Relaxed point defects in Ba3InScO5Cu2Te2 (Cmce)

Each is one defect in a periodic cell, named by the atoms that it adds and removes. Nearby atoms may have rearranged, and its site needn't be the most stable one. Unless it was free, the lattice is the bulk crystal's, which may come from another functional.

Ba in place of one Te atom (Ba25Cu16In8O40Sc8Te15, charge +2), relaxed in r2SCAN:
112
Lattice="12.0574 0 0 0 0 12.0579 3.0144 -14.5724 0" pbc="T T T"
O 7.571 -9.581 0.03
O 10.529 -9.581 0.035
O 4.506 -9.478 0.038
O 13.597 -9.48 0.035
Te 3.016 -13.086 1.52
Te 9.068 -13.107 1.512
Ba 12.08 -11.172 1.523
Ba 6.024 -11.103 1.525
Sc 9.054 -9.254 1.535
Sc 3.014 -9.126 1.533
O 9.043 -7.336 1.527
O 3.015 -7.194 1.515
Ba 5.95 -7.195 1.52
Ba 12.135 -7.229 1.521
In 9.037 -5.264 1.467
In 3.005 -4.934 1.473
Ba 6.028 -3.498 1.491
Ba 12.036 -3.506 1.496
Te 9.017 -1.599 1.497
Ba 2.982 -0.598 1.535
O 7.548 -9.588 3.021
O 10.555 -9.584 3.018
O 4.531 -9.476 3.011
O 13.574 -9.477 3.013
O 7.549 -5.034 3.01
O 10.519 -5.042 3.02
Cu 10.465 -0.08 3.041
O 1.423 -5.193 3.091
O 4.591 -5.19 3.092
Cu 7.605 -0.094 3.132
Cu 8.165 -14.163 3.645
Cu 3.841 -14.125 3.689
Ba 3.012 -7.207 4.442
Te 6.023 -13.098 4.523
Te 12.09 -13.033 4.517
Ba 9.069 -11.164 4.525
Ba 3.008 -11.09 4.511
Sc 6.059 -9.262 4.522
Sc 12.043 -9.265 4.516
Ba 9.046 -7.256 4.497
Ba 3.005 -3.508 4.54
Ba 9.034 -3.355 4.534
Te 5.961 -1.775 4.477
Te 12.094 -1.765 4.46
O 6.15 -7.353 4.608
O 11.953 -7.356 4.609
In 6.062 -5.282 4.592
In 12.014 -5.284 4.596
Cu 10.346 -14.551 5.805
Cu 13.787 -14.559 5.877
O 4.567 -9.572 6.007
O 7.522 -9.621 6.004
O 10.585 -9.613 6.011
O 13.537 -9.573 6.007
O 1.524 -5.056 6.089
O 4.492 -5.056 6.084
O 7.575 -4.997 6.066
O 10.497 -5.001 6.064
Cu 1.397 -0.082 6.091
Cu 4.597 -0.09 6.116
Te 3.029 -12.998 7.545
Te 9.065 -13.043 7.538
Ba 12.067 -11.275 7.531
Ba 6.041 -11.249 7.532
In 3.024 -9.337 7.511
In 9.049 -9.346 7.504
Ba 12.074 -7.359 7.544
Ba 6.018 -7.332 7.545
Ba 6.03 -3.382 7.539
Ba 12.031 -3.381 7.547
Te 2.992 -1.585 7.535
Te 9.029 -1.361 7.512
O 3.018 -7.276 7.575
O 9.039 -7.273 7.556
Sc 3.01 -5.346 7.567
Sc 9.038 -5.331 7.561
O 4.544 -9.604 9.042
O 7.547 -9.625 9.039
O 10.558 -9.625 9.028
O 13.559 -9.598 9.037
O 1.495 -5.039 9.028
O 4.521 -5.04 9.03
O 7.55 -4.985 9.015
O 10.524 -4.991 9.017
Cu 1.393 -0.09 8.989
Cu 4.588 -0.085 8.951
Cu 13.702 -14.553 9.177
Cu 7.397 0.001 9.224
O 6.128 -7.273 10.426
O 11.956 -7.283 10.425
Ba 9.069 -11.173 10.547
Sc 12.025 -5.353 10.488
Sc 6.053 -5.343 10.49
Ba 3.003 -3.492 10.526
Ba 9.041 -3.37 10.507
Te 6.038 -13.091 10.553
Te 12.084 -13.005 10.566
Ba 3.008 -11.11 10.565
In 6.049 -9.32 10.572
In 12.051 -9.333 10.574
Ba 9.044 -7.292 10.552
Ba 3.016 -7.229 10.633
Te 5.976 -1.759 10.573
Te 12.077 -1.723 10.6
Cu 3.9 -14.135 11.436
Cu 8.151 -14.179 11.452
O 1.403 -5.187 11.949
O 4.611 -5.18 11.947
Cu 7.605 -0.081 11.927
O 7.525 -5.052 12.005
O 10.549 -5.055 12.002
Cu 10.47 -0.081 12.019

Ba in place of one Te atom (Ba25Cu16In8O40Sc8Te15, charge +4), loosely relaxed in r2SCAN:
112
Lattice="12.0574 0 0 0 0 12.0579 3.0144 -14.5724 0" pbc="T T T"
O 4.5 -9.58 0.026
O 7.565 -9.557 0.026
O 10.532 -9.556 0.033
O 13.597 -9.565 0.027
Cu 1.445 -0.074 0.053
Cu 4.6 -0.091 0.086
Te 3.046 -13.034 1.517
Te 9.063 -13.042 1.507
Ba 6.042 -11.213 1.51
Ba 12.07 -11.233 1.518
Sc 3.022 -9.279 1.527
Sc 9.047 -9.254 1.527
O 3.027 -7.352 1.502
Ba 6.031 -7.272 1.516
O 9.039 -7.329 1.517
Ba 12.052 -7.297 1.517
In 3.004 -5.286 1.465
In 9.035 -5.259 1.472
Ba 6.034 -3.386 1.508
Ba 12.017 -3.39 1.49
Te 3.002 -1.606 1.498
Te 8.997 -1.431 1.526
Cu 4.596 -0.088 2.908
O 4.53 -9.567 3.013
O 7.537 -9.553 3.011
O 13.576 -9.555 3.016
O 10.565 -9.544 3.007
O 1.491 -5.072 3.001
O 4.51 -5.068 3.008
O 7.526 -5.045 3.018
O 10.537 -5.044 3.023
Cu 1.449 -0.098 2.958
Cu 13.712 -14.567 3.133
Cu 10.325 -14.564 3.244
Ba 2.995 -3.479 4.449
Te 6.046 -13.086 4.502
Te 12.073 -13.047 4.513
Ba 3.007 -11.167 4.487
Ba 9.072 -11.122 4.487
Sc 6.033 -9.257 4.484
Sc 12.064 -9.267 4.495
Ba 3.012 -7.323 4.493
O 6.003 -7.33 4.525
O 12.089 -7.338 4.548
Ba 9.041 -7.243 4.504
Ba 9.024 -3.377 4.515
In 6.017 -5.264 4.557
In 12.049 -5.272 4.559
Te 5.944 -1.791 4.584
Te 12.08 -1.753 4.556
Cu 8.236 -14.111 5.333
Cu 3.892 -14.168 5.372
Cu 7.604 -0.091 5.911
O 4.552 -9.574 5.994
O 7.511 -9.554 5.997
O 10.592 -9.569 6.005
O 13.541 -9.598 5.995
Cu 10.504 -0.09 5.969
O 7.556 -5.076 6.064
O 10.508 -5.057 6.059
O 1.536 -4.975 6.074
O 4.47 -4.993 6.074
Te 3.044 -13.11 7.528
Te 9.073 -13.094 7.529
Ba 12.066 -11.263 7.531
Ba 6.041 -11.125 7.528
In 3.009 -9.361 7.499
In 9.053 -9.341 7.499
Ba 12.042 -7.392 7.542
O 3.002 -7.293 7.542
Ba 6.044 -7.342 7.545
Te 9.029 -1.573 7.538
Ba 3.073 -0.445 7.463
O 9.049 -7.278 7.56
Sc 2.998 -5.381 7.558
Sc 9.041 -5.353 7.565
Ba 6.094 -3.482 7.555
Ba 11.977 -3.464 7.555
O 4.523 -9.583 9.041
O 7.535 -9.558 9.04
O 10.56 -9.589 9.03
O 13.566 -9.597 9.038
O 7.53 -5.064 9.043
O 10.535 -5.052 9.046
O 1.507 -4.988 9.027
O 4.492 -4.986 9.026
Cu 10.479 -0.062 9.095
Cu 7.604 -0.095 9.182
Cu 3.929 -14.2 9.648
Cu 8.166 -14.167 9.658
Te 6.041 -13.103 10.547
O 5.988 -7.26 10.512
Ba 9.038 -7.293 10.547
O 12.072 -7.273 10.5
Sc 6.017 -5.334 10.531
Sc 12.046 -5.343 10.525
Te 5.97 -1.756 10.518
Te 12.056 -1.727 10.527
Te 12.078 -13.035 10.571
Ba 3.002 -11.187 10.577
Ba 9.064 -11.157 10.572
In 6.03 -9.326 10.588
In 12.059 -9.346 10.581
Ba 3.01 -7.361 10.557
Ba 2.987 -3.469 10.597
Ba 9.034 -3.386 10.56
Cu 10.405 -14.568 11.898
O 1.469 -5.065 12.023
O 10.567 -5.056 12.015
O 4.535 -5.047 12.021
O 7.495 -5.05 12.021
Cu 10.675 -0.02 12.004

Ba in place of one Te atom (Ba25Cu16In8O40Sc8Te15, charge -2), relaxed in r2SCAN:
112
Lattice="12.0574 0 0 0 0 12.0579 3.0144 -14.5724 0" pbc="T T T"
Cu 7.67 -14.561 0.139
O 4.554 -9.717 0.105
O 7.565 -9.629 0.106
O 10.538 -9.556 0.096
O 13.614 -9.612 0.063
Cu 10.7 -0.013 0.064
O 3.237 -7.423 1.176
In 3.046 -5.365 1.233
O 8.928 -7.347 1.383
In 8.94 -5.254 1.394
Te 2.928 -1.551 1.406
Sc 3.058 -9.306 1.517
Ba 11.993 -3.412 1.506
Ba 5.982 -3.301 1.466
Te 9.001 -1.486 1.499
Te 3.079 -13.052 1.644
Ba 6.069 -11.303 1.621
Ba 12.086 -11.203 1.595
Sc 9.021 -9.266 1.562
Ba 6.019 -7.31 1.567
Ba 11.976 -7.235 1.55
Te 9.109 -13.042 1.683
O 1.572 -5.468 2.684
O 4.547 -5.188 2.898
O 10.372 -5.16 2.87
Cu 4.369 -0.02 2.942
O 10.539 -9.505 3.037
O 13.589 -9.434 3.028
O 7.455 -5.021 3.028
Cu 13.405 -14.477 3.05
O 4.534 -9.543 3.062
O 7.531 -9.507 3.077
Cu 1.721 -0.004 3.137
Cu 10.692 -14.562 3.238
Ba 2.766 -3.786 4.106
Sc 12.038 -9.185 4.504
Ba 2.92 -7.359 4.514
O 11.928 -7.262 4.478
Ba 9.061 -7.201 4.544
In 11.971 -5.087 4.517
Ba 9.059 -3.395 4.499
Te 5.939 -1.539 4.505
Te 12.091 -12.849 4.627
Ba 3.038 -11.21 4.556
Ba 9.065 -11.161 4.589
Sc 6.026 -9.253 4.569
In 5.962 -5.219 4.57
Te 12.06 -1.328 4.592
O 5.927 -7.314 4.67
Te 6.146 -13.127 4.761
Cu 10.503 -14.477 5.902
O 4.597 -9.667 6.045
O 10.602 -9.428 6.03
O 13.572 -9.388 5.994
O 4.398 -4.726 6.018
Cu 4.13 -14.158 6.126
O 7.504 -9.545 6.061
O 1.629 -5.419 6.129
O 10.358 -5.197 6.135
O 7.497 -5.028 6.085
Cu 13.62 -14.359 6.169
Cu 8.017 -14.362 6.358
Ba 3.046 -1.768 6.417
Ba 11.995 -3.445 7.419
Te 9.005 -1.443 7.442
Ba 12.029 -7.241 7.452
Sc 3.069 -5.418 7.539
Ba 6.088 -11.348 7.649
Ba 12.118 -11.071 7.596
In 3.068 -9.414 7.551
In 9.063 -9.406 7.572
Ba 6.093 -7.459 7.59
O 3.318 -7.336 7.622
Sc 8.976 -5.37 7.6
Ba 6.086 -3.305 7.556
Te 2.946 -12.735 7.737
Te 9.284 -12.748 7.7
O 8.948 -7.312 7.673
Cu 1.749 -0.19 8.628
Cu 4.301 -0.201 8.705
Cu 13.423 -14.471 8.984
O 1.522 -4.978 8.956
O 10.531 -5.009 9.01
O 4.544 -4.908 9.006
O 4.566 -9.62 9.124
O 7.559 -9.571 9.136
O 10.566 -9.496 9.141
O 13.616 -9.435 9.117
O 7.507 -4.971 9.069
Cu 10.69 -14.541 9.183
Ba 2.974 -3.243 10.435
Te 12.007 -1.486 10.391
Ba 3.015 -7.415 10.469
Ba 9.081 -7.354 10.549
Sc 6.003 -5.307 10.5
Sc 12.048 -5.282 10.488
Ba 9.026 -3.286 10.504
Te 5.968 -1.464 10.472
Te 6.087 -13.093 10.637
In 12.08 -9.313 10.643
O 5.987 -7.271 10.594
O 12.068 -7.224 10.61
Te 12.112 -12.98 10.702
Ba 3.074 -11.3 10.683
Ba 9.062 -11.275 10.685
In 6.05 -9.389 10.658
O 10.546 -4.978 11.947
O 1.462 -4.89 11.887
O 4.542 -4.877 11.916
Cu 4.369 -14.561 11.961
Cu 10.417 -14.548 12.013
O 7.451 -4.947 11.996

Ba in place of one Te atom (Ba25Cu16In8O40Sc8Te15, charge -4), loosely relaxed in r2SCAN:
112
Lattice="12.0574 0 0 0 0 12.0579 3.0144 -14.5724 0" pbc="T T T"
O 7.614 -9.665 0.039
O 4.565 -9.482 0.061
O 10.455 -9.273 0.176
O 13.758 -9.301 0.155
Cu 10.65 -0.213 0.237
Cu 4.108 -0.099 0.258
Ba 12.13 -11.161 1.418
Ba 12.148 -7.446 1.43
Te 3.183 -13.091 1.493
Te 9.173 -13.055 1.486
Ba 6.111 -11.309 1.521
Ba 5.916 -7.174 1.484
In 8.88 -5.286 1.479
In 2.966 -5.002 1.48
Ba 11.843 -3.89 1.486
Ba 5.851 -3.308 1.513
Te 8.968 -1.705 1.508
Ba 1.838 -1.625 1.512
Sc 8.995 -9.252 1.57
Sc 3.112 -9.136 1.58
O 3.105 -7.188 1.601
O 8.691 -7.33 1.651
Cu 4.105 -0.106 2.785
Cu 10.507 -0.032 2.839
O 4.603 -9.525 3.034
O 10.588 -9.521 3.034
O 13.615 -9.489 3.028
O 7.448 -4.851 3.003
O 7.569 -9.702 3.068
O 1.333 -5.311 3.131
O 10.371 -5.213 3.092
O 4.557 -5.148 3.141
Cu 7.644 0.001 3.076
Cu 4.619 -14.214 3.486
Ba 3.001 -7.165 4.447
Te 12.23 -13.034 4.495
Ba 9.168 -11.303 4.486
Ba 3.089 -11.178 4.495
Sc 6.102 -9.284 4.491
Sc 12.085 -9.308 4.53
Ba 9.053 -7.3 4.493
Ba 2.993 -3.354 4.467
Ba 8.981 -3.285 4.537
Te 12.04 -1.535 4.459
Te 5.93 -1.442 4.468
O 6.186 -7.332 4.591
In 11.984 -5.321 4.65
In 6.048 -5.239 4.596
Te 6.208 -12.826 4.706
O 11.974 -7.393 4.784
Cu 10.601 -14.568 5.875
Cu 4.466 -14.489 5.993
O 10.646 -9.716 5.983
O 4.63 -9.551 5.985
O 7.586 -9.581 5.962
O 13.578 -9.648 5.974
O 1.533 -4.916 6.073
O 4.482 -4.879 6.066
O 7.54 -4.906 6.07
O 10.483 -4.903 6.065
Cu 7.585 -14.558 6.176
Cu 13.704 -14.558 6.168
O 3.107 -7.202 7.297
In 3.111 -9.284 7.429
In 9.062 -9.308 7.43
O 8.96 -7.205 7.379
Ba 6.129 -11.153 7.532
Sc 3.022 -5.295 7.516
Sc 9.022 -5.276 7.539
Ba 5.998 -3.266 7.548
Te 2.933 -1.509 7.544
Te 9.024 -1.508 7.535
Te 9.215 -13.036 7.557
Te 3.115 -12.902 7.56
Ba 12.143 -11.219 7.637
Ba 12.121 -7.457 7.598
Ba 6.056 -7.285 7.573
Ba 12.037 -3.348 7.566
Cu 7.582 -14.548 8.912
O 10.505 -9.405 8.891
O 13.736 -9.359 8.916
Cu 10.804 -0.11 8.903
O 7.614 -9.529 9.044
O 4.596 -9.447 9.029
O 1.487 -5.123 9.004
O 4.524 -5.057 9.003
O 10.507 -5.021 9.004
O 7.531 -4.945 8.994
Cu 4.469 -14.554 9.102
Cu 7.426 -0.097 9.259
Te 6.219 -12.765 10.393
O 12 -7.407 10.4
Sc 11.998 -5.486 10.439
Ba 9.112 -7.443 10.541
O 6.22 -7.279 10.503
Sc 6.055 -5.341 10.5
Ba 8.999 -3.335 10.513
Te 12.27 -13.392 10.594
Ba 9.258 -11.195 10.578
Ba 3 -11.089 10.571
In 12.096 -9.575 10.568
In 6.102 -9.377 10.589
Ba 2.977 -7.325 10.608
Ba 2.977 -3.513 10.56
Te 12.131 -1.657 10.642
Te 5.812 -1.579 10.603
Cu 4.676 -14.199 11.616
O 1.311 -5.36 11.919
O 4.59 -5.221 11.908
O 10.412 -5.276 11.964
O 7.434 -4.896 12.02
Cu 7.488 -0.105 11.963

Ba in place of one Te atom (Ba25Cu16In8O40Sc8Te15, charge +3, atomic moments summing to 0.3 μB), relaxed in r2SCAN:
112
Lattice="12.0574 0 0 0 0 12.0579 3.0144 -14.5724 0" pbc="T T T"
O 4.502 -9.575 0.029
O 7.569 -9.572 0.028
O 10.531 -9.573 0.038
O 13.595 -9.563 0.031
Cu 1.465 -0.075 0.053
Cu 4.591 -0.092 0.097
Te 3.049 -13.031 1.511
Te 9.068 -13.042 1.51
Ba 6.037 -11.211 1.514
Ba 12.077 -11.238 1.52
Sc 3.023 -9.266 1.528
Sc 9.049 -9.262 1.529
O 3.025 -7.339 1.511
Ba 6.027 -7.276 1.513
O 9.042 -7.334 1.522
Ba 12.056 -7.294 1.512
In 3.005 -5.266 1.467
In 9.035 -5.26 1.471
Ba 6.032 -3.384 1.502
Ba 12.026 -3.385 1.497
Te 3.002 -1.62 1.502
Te 9.003 -1.432 1.518
Cu 4.596 -0.087 2.905
O 4.532 -9.568 3.01
O 7.542 -9.574 3.011
O 10.562 -9.57 3.004
O 13.573 -9.559 3.011
O 1.495 -5.054 3.008
O 4.51 -5.054 3.013
O 7.531 -5.039 3.013
O 10.533 -5.036 3.017
Cu 1.462 -0.094 2.958
Cu 13.71 -14.566 3.114
Cu 10.383 -14.569 3.22
Te 6.045 -13.087 4.501
Te 12.086 -13.04 4.516
Ba 3.008 -11.15 4.484
Ba 9.072 -11.133 4.493
Sc 6.038 -9.264 4.482
Sc 12.058 -9.27 4.488
Ba 3.011 -7.281 4.516
O 6.042 -7.34 4.49
O 12.049 -7.345 4.497
Ba 9.04 -7.247 4.509
In 6.026 -5.272 4.548
In 12.041 -5.277 4.549
Ba 2.995 -3.462 4.523
Ba 9.029 -3.375 4.518
Te 12.071 -1.744 4.546
Te 5.969 -1.78 4.556
Cu 8.217 -14.122 5.341
Cu 3.882 -14.155 5.376
Cu 7.606 -0.088 5.906
O 4.555 -9.564 5.996
O 7.513 -9.564 5.996
O 10.587 -9.566 6.001
O 13.54 -9.575 5.993
Cu 10.5 -0.094 5.977
O 1.518 -5.086 6.057
O 4.488 -5.092 6.056
O 7.554 -5.062 6.062
O 10.51 -5.052 6.058
Te 3.021 -13.094 7.536
Te 9.076 -13.095 7.528
Ba 12.061 -11.242 7.531
Ba 6.044 -11.148 7.524
In 3.01 -9.34 7.499
In 9.05 -9.331 7.499
Ba 6.016 -7.313 7.543
Ba 12.063 -7.349 7.543
Te 9.023 -1.588 7.535
Ba 3.043 -0.462 7.497
O 3.008 -7.278 7.556
O 9.041 -7.267 7.56
Sc 2.999 -5.341 7.56
Sc 9.037 -5.335 7.563
Ba 6.024 -3.47 7.55
Ba 12.039 -3.461 7.551
O 4.528 -9.579 9.038
O 7.537 -9.571 9.041
O 10.555 -9.586 9.033
O 13.565 -9.583 9.04
O 1.489 -5.081 9.046
O 4.511 -5.079 9.047
O 7.524 -5.052 9.042
O 10.535 -5.046 9.046
Cu 10.457 -0.073 9.093
Cu 7.606 -0.095 9.178
Cu 3.913 -14.179 9.661
Cu 8.167 -14.164 9.663
Ba 3.008 -7.321 10.531
O 6.028 -7.27 10.542
Ba 9.039 -7.292 10.543
O 12.034 -7.279 10.535
Sc 6.022 -5.34 10.531
Sc 12.04 -5.348 10.529
Ba 2.988 -3.459 10.534
Te 5.979 -1.752 10.53
Te 12.051 -1.723 10.53
Te 6.043 -13.087 10.557
Te 12.079 -13.029 10.569
Ba 3.003 -11.168 10.579
Ba 9.067 -11.161 10.569
In 6.033 -9.333 10.589
In 12.056 -9.348 10.584
Ba 9.029 -3.385 10.551
Cu 10.407 -14.565 11.902
O 1.467 -5.059 12.023
O 4.536 -5.045 12.019
O 7.5 -5.045 12.026
O 10.562 -5.045 12.021
Cu 10.671 -0.016 12.002

Ba in place of one Cu atom (Ba25Cu15In8O40Sc8Te16, charge +1), loosely relaxed in r2SCAN:
112
Lattice="12.0574 0 0 0 0 12.0579 3.0144 -14.5724 0" pbc="T T T"
O 4.518 -9.514 0.023
O 10.606 -9.523 0.047
O 13.645 -9.529 0.008
O 7.644 -9.436 0.027
O 4.521 -5.058 0.006
O 7.457 -5.125 0.001
O 1.425 -5.019 0.02
Cu 10.498 -0.021 0.133
Cu 5.047 -0.477 0.714
Te 3.153 -13.06 1.41
Te 9.131 -12.922 1.497
Ba 6.094 -11.157 1.508
Ba 12.14 -11.22 1.509
Sc 3.046 -9.244 1.519
Sc 9.097 -9.243 1.528
O 3.004 -7.31 1.547
Ba 6.043 -7.306 1.481
Ba 12.072 -7.268 1.498
In 2.989 -5.23 1.537
In 9.043 -5.248 1.494
Ba 12.006 -3.334 1.539
O 9.151 -7.313 1.572
Ba 6.036 -3.454 1.564
Te 8.939 -1.542 1.559
Te 3.109 -1.762 1.89
Cu 10.682 -0.017 2.868
O 10.601 -9.593 3
O 13.603 -9.558 2.997
O 4.561 -9.533 2.978
O 7.571 -9.517 2.989
O 7.545 -5.048 3.046
O 10.542 -4.965 3.023
Cu 7.743 -14.481 3.129
O 1.492 -4.981 3.06
O 4.496 -5.048 3.09
Cu 1.442 -0.023 3.102
Cu 7.397 -0.01 3.152
Ba 3.048 -11.223 4.437
Te 12.16 -13.078 4.45
Te 6.061 -13.049 4.483
Ba 9.086 -11.209 4.482
Sc 12.08 -9.264 4.469
Sc 6.056 -9.235 4.459
Ba 3.02 -7.287 4.51
O 6.044 -7.309 4.521
Ba 9.035 -7.252 4.506
O 12.059 -7.326 4.474
Ba 9.008 -3.313 4.55
In 12.029 -5.25 4.555
In 6.009 -5.239 4.593
Te 11.989 -1.553 4.59
Ba 2.972 -3.372 4.708
Te 5.951 -1.594 4.654
Cu 10.605 -14.567 5.894
O 4.546 -9.518 5.927
O 7.55 -9.521 5.926
Cu 4.508 -14.564 5.989
O 13.561 -9.571 5.962
O 10.615 -9.55 5.971
O 10.474 -5.025 6.04
O 1.482 -5.064 6.103
O 4.466 -5.044 6.13
O 7.512 -4.966 6.089
Cu 7.467 -14.518 6.167
Cu 10.498 -0.011 6.177
Ba 6.073 -11.146 7.365
O 9.052 -7.236 7.432
Te 9.159 -12.956 7.452
Te 3.037 -12.877 7.467
Ba 12.083 -11.22 7.494
In 3.024 -9.336 7.462
In 9.079 -9.313 7.452
O 2.946 -7.265 7.533
Ba 12.042 -7.331 7.542
Sc 9.004 -5.319 7.547
Ba 11.972 -3.446 7.526
Ba 6.037 -7.334 7.556
Sc 2.964 -5.354 7.588
Ba 5.951 -3.381 7.609
Te 8.887 -1.558 7.571
Te 2.946 -1.413 7.74
Cu 0.725 -0.476 8.499
Cu 13.408 -14.458 8.817
Cu 7.612 -14.293 8.974
O 4.528 -9.47 8.975
O 10.619 -9.463 8.996
O 13.584 -9.541 9.029
O 7.608 -9.377 8.98
O 7.454 -5.093 9.046
O 10.476 -5.073 9.05
O 4.454 -5.07 9.096
O 1.453 -5.025 9.06
Cu 10.488 -14.507 9.179
Te 6.276 -12.331 10.327
Te 11.624 -1.733 10.447
Ba 3.044 -11.179 10.516
Ba 9.24 -11.129 10.521
In 6.085 -9.392 10.538
Ba 3.039 -7.378 10.546
Ba 9.028 -7.322 10.526
Sc 5.98 -5.39 10.55
Sc 11.99 -5.302 10.543
Te 12.136 -13.011 10.553
In 12.104 -9.305 10.574
O 5.964 -7.302 10.555
O 12.045 -7.233 10.576
Ba 2.974 -3.546 10.574
Ba 8.843 -3.422 10.557
Te 5.837 -1.437 10.577
Ba 2.087 -0.257 11.425
Cu 10.587 -14.566 11.997
O 10.524 -4.983 12.025

Ba in place of one Sc atom (Ba25Cu16In8O40Sc7Te16, charge -1), loosely relaxed in r2SCAN:
112
Lattice="12.0574 0 0 0 0 12.0579 3.0144 -14.5724 0" pbc="T T T"
O 4.499 -9.559 0.031
O 13.615 -9.551 0.031
O 7.571 -9.527 0.023
O 10.535 -9.518 0.025
O 1.451 -5.102 0.024
O 4.56 -5.101 0.025
Cu 7.494 -14.555 0.058
Cu 13.438 -14.559 0.123
Te 3.036 -13.005 1.501
Te 9.088 -12.993 1.486
Ba 6.057 -11.253 1.503
Ba 12.066 -11.233 1.509
Sc 9.054 -9.26 1.534
Ba 5.992 -7.274 1.522
Ba 12.104 -7.267 1.524
In 3.008 -5.297 1.474
In 9.037 -5.244 1.475
Ba 5.989 -3.328 1.486
Ba 12.056 -3.33 1.481
Te 8.992 -1.598 1.547
Te 2.981 -1.498 1.544
Sc 3.028 -9.32 1.553
O 3.026 -7.388 1.555
O 9.041 -7.326 1.577
Cu 10.531 -14.571 3.046
Cu 13.55 -14.569 2.955
Cu 7.585 -14.522 2.966
O 4.543 -9.595 3.005
O 7.554 -9.595 3.003
O 10.562 -9.572 3.004
O 13.577 -9.586 3.013
O 1.488 -5.063 2.965
O 4.526 -5.063 2.966
O 7.547 -4.977 2.993
O 10.524 -4.986 2.999
Cu 4.472 -14.552 3.071
Te 6.073 -13.013 4.499
Te 12.086 -13.002 4.486
Ba 3.037 -11.271 4.496
Ba 9.062 -11.253 4.484
Sc 6.042 -9.312 4.477
Sc 12.074 -9.303 4.481
O 6.047 -7.364 4.473
O 12.074 -7.354 4.496
Ba 3.024 -7.274 4.525
Ba 9.048 -7.293 4.548
In 6.099 -5.261 4.489
In 11.977 -5.252 4.497
Ba 2.997 -3.316 4.478
Te 5.996 -1.541 4.504
Te 12.013 -1.547 4.494
Ba 9.022 -3.329 4.566
Cu 4.49 -14.555 5.93
Cu 10.49 -14.493 5.902
O 4.672 -4.86 5.87
O 1.327 -4.803 5.881
Cu 13.605 -14.554 5.996
O 4.585 -9.628 5.974
O 7.521 -9.569 5.982
O 10.592 -9.56 5.985
O 13.526 -9.646 5.971
Cu 7.575 -14.569 6.062
O 7.605 -5.077 6.057
O 10.456 -5.075 6.054
Te 3.041 -12.993 7.518
Te 9.075 -12.967 7.526
Ba 6.052 -11.307 7.507
Ba 12.07 -11.304 7.51
In 3.023 -9.49 7.499
In 9.054 -9.415 7.492
Ba 6.061 -7.427 7.522
Ba 12.033 -7.431 7.524
O 9.033 -7.334 7.548
Ba 6.104 -3.297 7.547
Te 2.974 -1.462 7.543
Te 8.994 -1.424 7.52
O 2.988 -7.467 7.574
Sc 9.035 -5.39 7.563
Ba 11.931 -3.275 7.558
Ba 3 -5.092 7.664
Cu 7.588 -14.549 8.996
Cu 13.522 -14.482 9.005
O 7.541 -9.579 9.029
O 10.565 -9.579 9.026
Cu 4.478 -14.561 9.107
Cu 10.54 -14.495 9.106
O 4.545 -9.703 9.053
O 13.565 -9.708 9.061
O 7.579 -5.083 9.057
O 10.482 -5.081 9.063
O 1.227 -4.553 9.311
O 4.771 -4.572 9.314
O 5.937 -7.289 10.428
O 12.149 -7.289 10.422
Te 6.074 -12.987 10.537
Ba 9.043 -7.314 10.487
Ba 9.025 -3.351 10.523
Te 12.07 -12.948 10.569
Ba 3.037 -11.327 10.567
Ba 9.056 -11.237 10.559
In 6.034 -9.373 10.572
In 12.072 -9.376 10.573
Ba 3.015 -7.491 10.609
Sc 6.064 -5.321 10.568
Sc 12.005 -5.323 10.564
Te 6.033 -1.461 10.592
Te 11.958 -1.434 10.599
Ba 2.994 -3.242 10.664
Cu 4.561 -14.525 12.005
O 10.547 -5.028 12.046
Cu 10.63 -14.558 12.053
O 7.522 -5.028 12.052
